Relaxed point defects in Ba4TiAs4 (P-43n)

Each is one defect in a periodic cell, named by the atoms that it adds and removes. Nearby atoms may have rearranged, and its site needn't be the most stable one. Unless it was free, the lattice is the bulk crystal's, which may come from another functional.

Ti in place of one As atom (As31Ba32Ti9, charge -2, atomic moments summing to 2.1 μB), loosely relaxed in r2SCAN+rVV10:
72
Lattice="13.4565 0 0 0 13.4565 0 0 0 13.4565" pbc="T T T"
Ti 3.358 6.73 0.021
Ti 10.064 6.762 0.003
Ba 8.767 1.864 1.245
Ba 4.764 11.625 1.228
As 12.078 1.446 1.415
As 8.691 5.251 1.414
As 4.722 8.252 1.435
As 1.464 12.011 1.428
As 11.431 8.194 1.496
As 1.994 5.336 1.56
Ba 12.19 4.777 1.844
Ba 1.225 8.72 1.835
As 5.372 1.507 1.986
Ba 2.042 1.994 1.979
Ba 5.464 4.897 2.008
Ba 7.952 8.59 2.015
Ba 11.496 11.492 2.006
As 8.188 11.963 2.001
Ti 6.771 0.003 3.366
Ba 11.698 1.304 4.702
As 8.286 1.399 4.743
Ba 8.667 4.746 4.715
Ba 4.683 8.72 4.745
As 5.278 12.027 4.721
Ba 1.893 12.193 4.715
Ba 1.939 5.452 4.935
Ba 11.434 7.987 4.862
As 11.883 4.767 5.143
As 1.625 1.907 5.221
As 1.366 8.692 5.203
As 5.245 5.329 5.31
As 8.122 8.174 5.339
As 11.992 11.525 5.326
Ba 4.932 2.015 5.489
Ba 8.626 11.472 5.503
Ti 13.453 3.339 6.538
Ti 6.678 6.732 6.743
Ti 0 10.09 6.717
Ba 8.676 2.01 7.989
Ba 4.961 11.437 7.966
As 8.048 5.266 8.172
As 5.258 8.156 8.178
As 11.996 8.796 8.221
As 1.578 11.337 8.151
As 12.179 2.196 8.399
Ba 11.312 5.569 8.427
Ti 0.687 4.038 8.545
Ba 1.969 1.058 8.621
Ba 1.945 7.862 8.583
As 5.337 1.416 8.711
Ba 4.629 4.718 8.747
Ba 8.705 8.731 8.737
As 8.316 12.046 8.733
Ba 11.701 12.29 8.749
Ti 6.798 0.001 10.097
As 5.357 11.952 11.442
As 8.202 1.506 11.462
Ba 11.534 2.066 11.527
Ba 7.974 4.891 11.469
Ba 5.473 8.561 11.476
Ba 2.028 11.432 11.458
Ba 12.218 8.692 11.585
Ba 1.232 4.71 11.76
As 1.488 1.358 12.007
As 11.415 5.365 11.951
As 1.996 8.131 11.962
As 8.688 8.263 12.044
As 12.071 12.013 12.034
As 4.746 5.236 12.081
Ba 4.744 1.844 12.178
Ba 8.779 11.618 12.226
Ti 0.045 13.446 13.452

Ti in place of one Ba atom (As32Ba31Ti9, charge +2), relaxed in r2SCAN+rVV10:
72
Lattice="13.4565 0 0 0 13.4565 0 0 0 13.4565" pbc="T T T"
Ba 8.761 1.77 1.234
As 8.884 5.145 1.234
Ba 4.833 11.598 1.237
As 1.912 5.231 1.291
As 4.683 8.177 1.257
As 1.564 12.21 1.271
As 11.458 8.187 1.403
As 12.082 1.406 1.523
Ba 1.262 8.762 1.763
Ba 12.244 4.669 1.887
Ba 5.564 4.882 1.929
Ba 8.036 8.504 1.89
As 5.37 1.515 2.02
Ba 11.55 11.55 1.957
As 8.189 11.906 1.974
Ba 2.084 2.028 2.178
Ti 6.784 13.445 3.362
As 8.314 1.387 4.721
Ba 8.791 4.717 4.748
Ba 1.979 5.508 4.666
Ba 4.75 8.727 4.662
As 5.259 12.044 4.712
Ba 11.465 8.005 4.841
Ba 1.88 12.293 4.761
Ba 11.696 1.328 4.852
As 1.418 8.752 5.148
As 5.228 5.263 5.211
As 8.11 8.065 5.223
As 12.02 11.525 5.266
As 12.181 4.837 5.438
Ba 4.992 1.969 5.546
Ba 8.612 11.423 5.457
As 1.628 2.18 5.654
Ti 6.646 6.648 6.681
Ti 0.008 10.109 6.695
Ti 0.051 3.49 7.038
Ba 8.519 1.952 7.996
Ba 4.852 11.413 7.951
As 8.039 5.229 8.138
As 5.219 8.089 8.082
As 11.982 8.755 8.134
As 11.899 2.043 8.176
As 1.486 11.395 8.194
Ba 1.903 7.82 8.455
Ba 4.507 4.629 8.64
Ba 8.657 8.717 8.582
As 8.187 12.016 8.732
Ba 11.582 12.258 8.671
As 5.15 1.374 8.794
Ba 11.326 5.585 8.761
Ba 1.747 1.167 9.02
As 1.154 4.611 9.1
Ti 6.672 13.419 10.113
Ba 7.718 4.812 11.435
Ba 5.538 8.467 11.365
As 5.264 11.859 11.44
As 8.109 1.462 11.47
Ba 11.428 2.205 11.473
Ba 12.199 8.887 11.489
Ba 2.017 11.138 11.506
Ti 1.152 4.826 11.694
As 1.808 7.784 11.801
As 8.896 8.035 11.835
As 4.492 5.069 11.909
As 12.21 12.281 11.935
As 12.148 5.425 12.052
As 1.245 2.259 12.234
Ba 8.795 11.606 12.157
Ba 4.581 1.752 12.263
Ti 3.296 6.627 13.335
Ti 10.302 6.657 13.334
Ti 0.111 0.275 13.404

Ti in place of one Ba atom (As32Ba31Ti9, charge +1, atomic moments summing to 0.9 μB), loosely relaxed in r2SCAN+rVV10:
72
Lattice="13.4565 0 0 0 13.4565 0 0 0 13.4565" pbc="T T T"
Ba 8.775 1.774 1.219
Ba 4.827 11.597 1.233
As 1.887 5.237 1.3
As 8.854 5.157 1.273
As 4.666 8.175 1.256
As 1.556 12.176 1.286
As 11.438 8.208 1.436
As 12.084 1.406 1.513
Ba 1.253 8.745 1.76
Ba 12.226 4.68 1.883
Ba 5.55 4.887 1.926
Ba 8.02 8.514 1.896
As 5.372 1.518 2.016
Ba 11.553 11.548 1.955
As 8.188 11.915 1.973
Ba 2.071 2.027 2.142
Ti 6.782 13.449 3.359
As 8.306 1.39 4.719
Ba 8.78 4.72 4.743
Ba 1.958 5.485 4.718
Ba 4.736 8.724 4.662
As 5.256 12.04 4.708
Ba 1.872 12.293 4.746
Ba 11.699 1.33 4.838
Ba 11.455 8.001 4.848
As 1.411 8.744 5.148
As 5.224 5.266 5.217
As 8.099 8.076 5.233
As 12.014 11.52 5.269
As 12.147 4.827 5.417
Ba 4.975 1.971 5.542
Ba 8.612 11.429 5.453
As 1.611 2.146 5.604
Ti 6.642 6.652 6.689
Ti 0.007 10.109 6.695
Ti 0.042 3.471 7.018
Ba 8.532 1.961 7.993
Ba 4.849 11.417 7.95
As 8.047 5.24 8.14
As 5.216 8.095 8.09
As 11.981 8.761 8.142
As 11.887 2.014 8.155
As 1.485 11.406 8.183
Ba 1.898 7.808 8.464
Ba 8.661 8.711 8.597
Ba 4.504 4.638 8.669
Ba 11.356 5.576 8.75
As 8.189 12.006 8.72
Ba 11.583 12.257 8.684
As 5.169 1.373 8.786
Ba 1.758 1.188 8.998
As 1.173 4.615 8.987
Ti 6.693 13.417 10.106
Ba 7.789 4.815 11.443
Ba 5.53 8.464 11.379
As 5.275 11.862 11.435
As 8.141 1.457 11.455
Ba 11.516 2.239 11.451
Ba 12.189 8.856 11.505
Ba 2.013 11.173 11.498
Ti 1.232 4.909 11.812
As 1.81 7.802 11.789
As 4.548 5.07 11.927
As 8.864 8.067 11.861
As 12.193 12.241 11.949
As 12.063 5.442 12.068
As 1.297 2.17 12.228
Ba 8.807 11.606 12.162
Ba 4.607 1.755 12.254
Ti 3.283 6.611 13.322
Ti 0.111 0.25 13.396
Ti 10.28 6.673 13.359

One interstitial As atom (As65Ba64Ti16, charge +3), relaxed in r2SCAN+rVV10:
145
Lattice="13.4565 13.4565 0 13.4565 0 -13.4565 0 13.4565 -13.4565" pbc="T T T"
Ba 15.403 15.431 -24.914
Ba 18.943 18.393 -24.915
Ba 21.422 22.052 -24.906
Ba 24.891 24.904 -24.9
Ba 11.614 14.695 -22.195
Ba 18.174 22.178 -22.198
Ba 15.242 12.216 -22.146
Ba 22.199 18.236 -22.145
Ba 15.45 18.946 -22.026
Ba 24.908 21.429 -22.025
As 11.939 11.444 -21.589
As 14.979 15.457 -21.603
As 18.752 18.738 -21.612
As 21.59 21.61 -21.604
Ba 22.025 24.903 -21.434
Ba 18.332 15.461 -21.346
Ti 13.456 10.076 -20.184
Ti 13.456 16.811 -20.185
Ti 20.157 20.185 -20.184
Ba 8.581 15.462 -19.023
Ba 18.329 24.909 -19.023
Ba 18.341 11.447 -18.936
Ba 22.027 15.467 -18.936
As 14.969 11.449 -18.78
As 11.936 15.453 -18.768
As 21.588 18.761 -18.762
As 18.752 21.631 -18.756
As 12.049 8.721 -18.675
As 14.861 18.173 -18.681
Ba 15.463 7.975 -18.344
Ba 11.46 18.945 -18.346
Ba 24.905 18.939 -18.344
Ba 15.452 21.424 -18.346
Ba 11.668 12.214 -18.221
Ba 15.298 14.698 -18.172
As 18.678 14.874 -18.19
Ba 18.172 18.191 -18.17
Ba 22.2 22.135 -18.224
As 8.235 12.046 -18.132
Ti 6.727 13.457 -16.837
Ti 20.184 13.457 -16.833
Ba 18.948 8.595 -15.461
Ba 15.475 11.449 -15.468
As 18.773 11.962 -15.47
As 21.595 14.952 -15.47
Ba 11.51 15.432 -15.455
Ba 24.894 15.463 -15.468
Ba 21.42 18.319 -15.461
Ba 7.968 18.392 -15.454
Ba 18.944 21.978 -15.454
Ba 15.402 24.937 -15.455
Ba 14.65 4.763 -15.306
Ba 12.262 8.694 -15.306
As 5.409 12.058 -15.269
As 8.046 14.857 -15.269
Ba 14.698 18.201 -15.298
Ba 12.214 22.167 -15.298
As 11.443 5.312 -14.962
As 15.469 8.143 -14.962
As 8.71 8.173 -14.91
As 12.091 12.033 -14.899
As 14.896 14.899 -14.875
As 11.425 18.729 -14.941
As 18.182 18.683 -14.862
As 15.487 21.64 -14.942
Ba 8.949 11.403 -14.841
Ba 4.506 15.511 -14.843
Ba 22.176 11.62 -14.695
Ba 18.193 15.294 -14.695
Ti 10.09 6.723 -13.466
Ti 16.822 6.733 -13.467
As 6.729 13.456 -13.451
Ti 13.504 13.458 -13.456
Ti 26.865 13.455 -13.456
Ti 10.09 20.189 -13.446
Ti 16.823 20.18 -13.446
Ba 18.192 11.618 -12.219
Ba 22.177 15.296 -12.219
Ba 4.506 11.401 -12.072
Ba 8.951 15.513 -12.073
As 12.019 1.44 -12.036
As 8.728 5.229 -12.049
As 15.482 5.273 -11.974
As 4.749 8.172 -12.003
As 11.431 8.182 -11.974
As 18.184 8.228 -12.049
As 1.363 12.032 -12.012
As 14.894 12.016 -12.036
As 12.094 14.881 -12.011
As 8.707 18.742 -12.003
As 15.466 18.772 -11.95
As 11.446 21.598 -11.95
Ba 12.212 4.741 -11.614
Ba 14.702 8.715 -11.614
As 8.047 12.054 -11.639
As 5.413 14.855 -11.647
Ba 12.26 18.218 -11.607
Ba 14.652 22.151 -11.607
Ba 7.97 8.519 -11.458
Ba 11.51 11.48 -11.457
As 21.593 11.963 -11.445
As 18.776 14.951 -11.445
Ba 15.478 15.465 -11.443
Ba 18.947 18.319 -11.449
Ti 6.729 13.455 -10.075
Ti 20.184 13.457 -10.081
As 5.217 12.047 -8.782
As 8.237 14.869 -8.783
As 8.235 1.418 -8.724
Ba 8.738 4.736 -8.741
Ba 4.714 8.678 -8.688
As 18.677 12.039 -8.725
Ba 15.297 12.218 -8.739
Ba 11.669 14.697 -8.689
Ba 11.462 7.966 -8.569
Ba 15.46 18.941 -8.569
As 12.049 4.713 -8.233
As 8.161 8.175 -8.155
As 1.409 8.725 -8.238
As 14.863 8.744 -8.233
As 12.046 18.188 -8.238
As 5.322 5.304 -8.148
As 11.934 11.456 -8.145
As 14.972 15.469 -8.133
Ba 18.343 15.467 -7.977
Ba 8.581 11.451 -7.89
Ti 6.754 6.729 -6.727
Ti 13.456 10.102 -6.728
Ti 13.455 16.838 -6.727
As 8.159 5.283 -5.299
As 5.323 8.153 -5.306
As 14.975 11.46 -5.311
As 11.942 15.465 -5.323
As 1.405 4.736 -5.219
As 12.05 8.74 -5.224
Ba 4.711 4.78 -4.767
Ba 15.243 14.699 -4.765
As 5.22 1.412 -4.675
Ba 8.739 8.722 -4.713
As 8.233 12.04 -4.734
Ba 11.613 12.215 -4.715
As 4.747 5.285 -1.454
As 1.364 1.423 -1.443
As 8.731 8.231 -1.405
As 12.016 12.013 -1.418

As in place of one Ti atom (As65Ba64Ti15, charge +1), relaxed in r2SCAN+rVV10:
144
Lattice="13.4565 13.4565 0 13.4565 0 -13.4565 0 13.4565 -13.4565" pbc="T T T"
Ba 15.434 15.44 -24.928
Ba 18.939 18.343 -24.906
Ba 21.421 22.024 -24.907
Ba 24.921 24.925 -24.924
Ba 22.18 18.187 -22.185
Ba 18.184 22.182 -22.184
Ba 15.293 12.233 -22.139
Ba 11.606 14.679 -22.138
Ba 15.457 18.947 -22.026
Ba 24.907 21.423 -22.026
As 11.945 11.453 -21.605
As 14.956 15.461 -21.609
As 18.757 18.759 -21.609
As 21.608 21.611 -21.607
Ba 18.338 15.461 -21.427
Ba 22.019 24.909 -21.422
Ti 13.449 10.09 -20.187
Ti 13.454 16.822 -20.188
Ti 20.182 20.185 -20.184
Ba 18.343 11.456 -18.94
Ba 8.558 15.456 -18.94
Ba 22.019 15.461 -18.947
Ba 18.337 24.907 -18.944
As 14.954 11.459 -18.777
As 11.948 15.454 -18.778
As 21.606 18.76 -18.76
As 18.758 21.608 -18.759
As 12.04 8.729 -18.684
As 14.866 18.183 -18.686
Ba 15.455 7.972 -18.351
Ba 11.452 18.941 -18.35
Ba 24.904 18.945 -18.346
Ba 15.46 21.423 -18.346
As 8.22 12.043 -18.181
Ba 11.609 12.213 -18.178
Ba 15.291 14.7 -18.179
As 18.68 14.868 -18.185
Ba 18.183 18.185 -18.185
Ba 22.181 22.183 -18.184
Ti 6.717 13.455 -16.822
Ti 20.183 13.46 -16.824
Ba 18.941 8.563 -15.454
Ba 15.45 11.457 -15.457
As 5.296 11.954 -15.458
As 18.77 11.954 -15.457
As 8.127 14.962 -15.456
As 21.604 14.962 -15.46
Ba 11.449 15.457 -15.457
Ba 21.418 18.346 -15.46
Ba 7.966 18.353 -15.456
Ba 18.941 22.026 -15.462
Ba 24.922 15.443 -15.445
Ba 15.434 24.93 -15.442
Ba 14.675 4.775 -15.304
Ba 12.21 8.733 -15.298
Ba 14.694 18.182 -15.3
Ba 12.229 22.139 -15.302
As 11.449 5.305 -14.962
As 15.455 8.138 -14.96
As 11.453 18.777 -14.961
As 15.458 21.61 -14.96
As 8.729 8.231 -14.868
As 12.022 12.032 -14.879
As 14.876 14.881 -14.88
As 18.177 18.683 -14.87
Ba 8.726 11.617 -14.702
Ba 22.132 11.613 -14.681
Ba 4.766 15.301 -14.682
Ba 18.177 15.298 -14.701
Ti 10.086 6.725 -13.459
Ti 16.82 6.725 -13.453
Ti 13.448 13.457 -13.456
As 26.901 13.456 -13.455
Ti 10.087 20.188 -13.454
Ti 16.82 20.189 -13.459
Ba 4.765 11.611 -12.232
Ba 18.177 11.614 -12.213
Ba 8.726 15.297 -12.211
Ba 22.132 15.302 -12.232
As 12.037 1.41 -12.045
As 8.736 5.211 -12.043
As 15.454 5.304 -11.955
As 11.456 8.135 -11.954
As 4.717 8.243 -12.042
As 18.181 8.227 -12.044
As 1.397 12.044 -12.045
As 14.874 12.032 -12.032
As 12.024 14.88 -12.031
As 8.725 18.685 -12.045
As 15.451 18.777 -11.955
As 11.453 21.607 -11.954
Ba 12.227 4.773 -11.613
Ba 14.696 8.732 -11.616
Ba 12.208 18.178 -11.617
Ba 14.679 22.139 -11.611
Ba 7.97 8.563 -11.454
Ba 11.448 11.455 -11.454
As 8.126 11.952 -11.459
As 21.603 11.952 -11.454
As 5.298 14.958 -11.457
As 18.773 14.957 -11.459
Ba 15.451 15.456 -11.455
Ba 18.937 18.348 -11.455
Ti 6.716 13.458 -10.091
Ti 20.183 13.452 -10.09
As 8.24 1.415 -8.74
Ba 8.725 4.729 -8.729
Ba 4.725 8.728 -8.728
As 5.203 12.042 -8.74
As 18.678 12.043 -8.73
Ba 15.29 12.214 -8.732
Ba 11.609 14.698 -8.733
As 8.22 14.871 -8.734
Ba 11.455 7.97 -8.564
Ba 15.452 18.943 -8.564
As 12.038 4.714 -8.247
As 5.3 5.302 -8.152
As 8.151 8.155 -8.152
As 1.411 8.743 -8.246
As 14.867 8.734 -8.229
As 12.038 18.18 -8.23
As 11.945 11.455 -8.134
As 14.956 15.457 -8.137
Ba 8.556 11.459 -7.973
Ba 18.345 15.455 -7.973
Ti 6.725 6.729 -6.727
Ti 13.455 10.09 -6.724
Ti 13.448 16.823 -6.726
As 8.149 5.303 -5.302
As 5.301 8.153 -5.301
As 14.953 11.455 -5.304
As 11.947 15.457 -5.307
As 1.409 4.717 -5.214
As 12.04 8.738 -5.211
Ba 11.606 12.232 -4.773
Ba 15.294 14.681 -4.773
As 5.205 1.413 -4.719
Ba 4.723 4.727 -4.727
Ba 8.728 8.73 -4.727
As 8.24 12.044 -4.718
As 1.399 1.412 -1.411
As 4.711 5.21 -1.415
As 8.741 8.249 -1.413
As 12.035 12.046 -1.408

One Ti vacancy (As64Ba64Ti15, charge -4), relaxed in r2SCAN+rVV10:
143
Lattice="13.4565 13.4565 0 13.4565 0 -13.4565 0 13.4565 -13.4565" pbc="T T T"
Ba 18.594 18.687 -25.235
Ba 15.464 15.442 -24.866
Ba 21.439 22.067 -24.881
Ba 24.918 24.901 -24.932
Ba 22.079 18.185 -22.253
Ba 15.309 12.228 -22.203
Ba 11.615 14.702 -22.172
Ba 18.181 22.23 -22.169
Ba 15.44 18.952 -21.989
Ba 24.886 21.401 -22.041
As 11.938 11.467 -21.635
As 18.767 18.785 -21.616
As 21.613 21.63 -21.562
As 14.947 15.439 -21.522
Ba 18.348 15.501 -21.478
Ba 22.027 24.924 -21.432
Ti 13.443 10.096 -20.232
Ti 20.177 20.185 -20.169
Ti 13.442 16.817 -20.136
Ba 22.043 15.474 -18.952
Ba 18.334 24.893 -18.955
Ba 18.346 11.411 -18.891
Ba 8.572 15.446 -18.938
As 14.945 11.478 -18.847
As 21.625 18.761 -18.751
As 12.013 8.741 -18.745
As 11.94 15.442 -18.734
As 18.748 21.588 -18.716
As 14.848 18.179 -18.623
Ba 15.442 7.963 -18.38
Ba 15.439 21.427 -18.359
Ba 24.966 18.942 -18.306
Ba 11.426 18.966 -18.33
As 8.246 12.007 -18.199
Ba 11.614 12.208 -18.194
Ba 15.308 14.687 -18.165
As 18.688 14.881 -18.212
Ba 18.182 18.178 -18.186
Ba 22.181 22.166 -18.172
Ti 6.743 13.408 -16.825
Ti 20.201 13.474 -16.838
Ba 15.464 11.473 -15.503
As 5.336 11.894 -15.465
As 18.809 11.952 -15.495
As 8.174 14.898 -15.472
As 21.642 14.967 -15.476
Ba 25.019 15.523 -15.458
Ba 7.979 18.302 -15.486
Ba 21.45 18.346 -15.455
Ba 15.459 24.917 -15.462
Ba 11.462 15.466 -15.437
Ba 18.95 22.01 -15.448
Ba 12.205 8.757 -15.34
Ba 14.692 18.193 -15.282
Ba 12.193 22.183 -15.296
As 15.325 8.335 -15.229
Ba 18.596 8.223 -15.132
Ba 15.046 5.053 -14.953
As 11.475 18.779 -14.951
As 15.459 21.591 -14.971
As 11.481 5.324 -14.948
As 8.711 8.224 -14.86
As 12.03 12.076 -14.899
As 14.897 14.924 -14.86
As 18.183 18.669 -14.861
Ba 8.757 11.601 -14.674
Ba 22.131 11.577 -14.7
Ba 4.746 15.26 -14.691
Ba 18.206 15.282 -14.698
Ti 10.117 6.728 -13.455
Ti 13.466 13.471 -13.457
Ti 10.068 20.184 -13.457
Ti 16.821 20.185 -13.455
Ti 13.466 26.899 -13.455
Ba 4.75 11.63 -12.215
Ba 18.203 11.65 -12.222
Ba 8.675 15.336 -12.215
Ba 22.215 15.314 -12.238
As 8.706 5.236 -12.051
As 1.439 11.992 -12.05
As 14.875 12.024 -12.057
As 8.699 18.694 -12.054
As 12.032 1.378 -12.011
As 11.487 8.131 -11.966
As 4.731 8.241 -12.05
Ba 15.049 8.406 -11.958
As 12.018 14.887 -12.031
As 11.479 21.589 -11.963
As 15.454 18.78 -11.943
As 18.323 8.5 -11.85
As 15.319 5.125 -11.683
Ba 12.204 4.695 -11.574
Ba 12.19 18.184 -11.618
Ba 14.694 22.18 -11.632
Ba 7.996 8.568 -11.454
Ba 11.562 11.388 -11.455
Ba 15.461 15.454 -11.45
Ba 18.947 18.359 -11.461
As 8.184 11.946 -11.439
As 21.63 12.017 -11.444
As 5.354 14.959 -11.42
As 18.794 15.017 -11.45
Ti 6.744 13.439 -10.075
Ti 20.201 13.504 -10.089
Ba 15.296 12.165 -8.773
As 8.248 1.451 -8.716
Ba 8.723 4.748 -8.739
Ba 4.728 8.732 -8.724
As 5.231 12.029 -8.702
As 18.697 12.117 -8.709
Ba 11.601 14.688 -8.745
As 8.245 14.851 -8.708
Ba 11.513 7.969 -8.609
Ba 15.436 18.945 -8.555
As 1.395 8.739 -8.29
As 12.011 4.711 -8.169
As 5.29 5.321 -8.192
As 8.17 8.152 -8.156
As 14.835 8.768 -8.233
As 14.956 15.433 -8.153
As 12 18.164 -8.24
As 11.941 11.476 -8.122
Ba 8.585 11.438 -7.961
Ba 18.335 15.474 -7.958
Ti 6.719 6.726 -6.74
Ti 13.443 10.108 -6.711
Ti 13.441 16.804 -6.745
As 8.153 5.283 -5.347
As 5.311 8.125 -5.292
As 14.953 11.485 -5.303
As 11.943 15.433 -5.334
As 1.375 4.694 -5.225
As 12.003 8.744 -5.218
As 8.243 12.063 -4.752
As 5.24 1.336 -4.749
Ba 4.721 4.68 -4.741
Ba 8.624 8.729 -4.659
Ba 11.6 12.222 -4.709
Ba 15.296 14.751 -4.682
As 4.862 4.953 -1.602
As 1.42 1.434 -1.398
As 8.704 8.221 -1.404
As 12.016 12.024 -1.422
